Relaxed structures: R-3m RbHoSe2(0001) on Fm-3m SrF2(111)

2 cells of RbHoSe2(0001) on 2 of SrF2(111), with [11-20] along [10-1]; the film is strained by −2.2% and −2.2% in the plane and +1.2% along its normal. The learned potential PET-MAD placed the film on the substrate, for up to three pairs of terminations. DFT then relaxed up to 6 Å on each side of the interface, with the rest of the substrate held and the rest of the film rigid, and the same atoms of each slab alone.

The interface (24 F, 6 Ho, 6 Rb, 12 Se and 12 Sr atoms), relaxed in r2SCAN+rVV10:
60
Lattice="4.0827 0 0 0 7.0715 0 0 0 57.6" pbc="T T F"
F 0.004 0.002 6.932
F 2.046 3.538 6.932
Sr 2.043 1.178 7.747
Sr 0.002 4.714 7.747
F 0.004 2.357 8.586
F 2.045 5.893 8.586
F 2.043 1.18 10.224
F 0.001 4.716 10.224
Sr 4.081 2.357 11.063
Sr 2.039 5.893 11.063
F 0 0 11.9
F 2.041 3.536 11.9
F 0 2.357 13.567
F 2.041 5.893 13.567
Sr 0 0 14.4
Sr 2.041 3.536 14.4
F 2.041 1.179 15.234
F 0 4.714 15.234
F 0 0 16.9
F 2.041 3.536 16.9
Sr 2.041 1.179 17.734
Sr 0 4.714 17.734
F 0 2.357 18.567
F 2.041 5.893 18.567
F 2.041 1.179 20.234
F 0 4.714 20.234
Sr 0 2.342 21.061
Sr 2.042 5.906 21.071
F 2.042 3.543 21.872
F 0 7.059 21.932
F 0.001 2.315 23.533
F 2.042 5.931 23.564
Sr 2.043 3.556 24.298
Sr 0.001 7.04 24.472
F 0.001 4.643 25.091
F 2.043 1.262 25.23
Rb 0.011 2.477 27.246
Se 0.012 0.038 29.245
Se 2.053 3.659 29.31
Ho 2.053 1.235 30.843
Ho 0.012 4.816 30.889
Se 0.012 2.429 32.435
Se 2.053 5.981 32.465
Rb 0.012 0.078 34.867
Rb 2.054 3.614 34.867
Se 2.053 1.258 37.267
Se 0.012 4.793 37.267
Ho 0.012 2.435 38.866
Ho 2.054 5.971 38.866
Se 0.012 0.078 40.465
Se 2.054 3.613 40.465
Rb 2.054 1.257 42.864
Rb 0.012 4.792 42.864
Se 0.012 2.436 45.264
Se 2.053 5.972 45.264
Ho 0.011 0.066 46.879
Ho 2.052 3.632 46.884
Se 2.053 1.237 48.485
Se 0.015 4.813 48.488
Rb 0.014 2.45 50.627

The strained slab of R-3m RbHoSe2(0001) alone (6 Ho, 6 Rb and 12 Se atoms), relaxed in r2SCAN+rVV10:
24
Lattice="4.0827 0 0 0 7.0715 0 0 0 38.4" pbc="T T F"
Rb 0.017 2.412 7.527
Se 0.017 0.029 9.597
Se 2.058 3.618 9.612
Ho 2.058 1.214 11.184
Ho 0.017 4.791 11.201
Se 0.016 2.416 12.767
Se 2.058 5.947 12.787
Rb 0.016 0.056 15.196
Rb 2.057 3.592 15.196
Se 2.057 1.236 17.596
Se 0.015 4.772 17.596
Ho 0.016 2.413 19.195
Ho 2.057 5.949 19.195
Se 0.016 0.056 20.793
Se 2.057 3.592 20.793
Rb 2.057 1.235 23.192
Rb 0.016 4.771 23.192
Se 0.015 2.415 25.592
Se 2.057 5.95 25.592
Ho 0.015 0.044 27.207
Ho 2.056 3.61 27.212
Se 2.057 1.215 28.813
Se 0.019 4.792 28.817
Rb 0.018 2.428 30.956
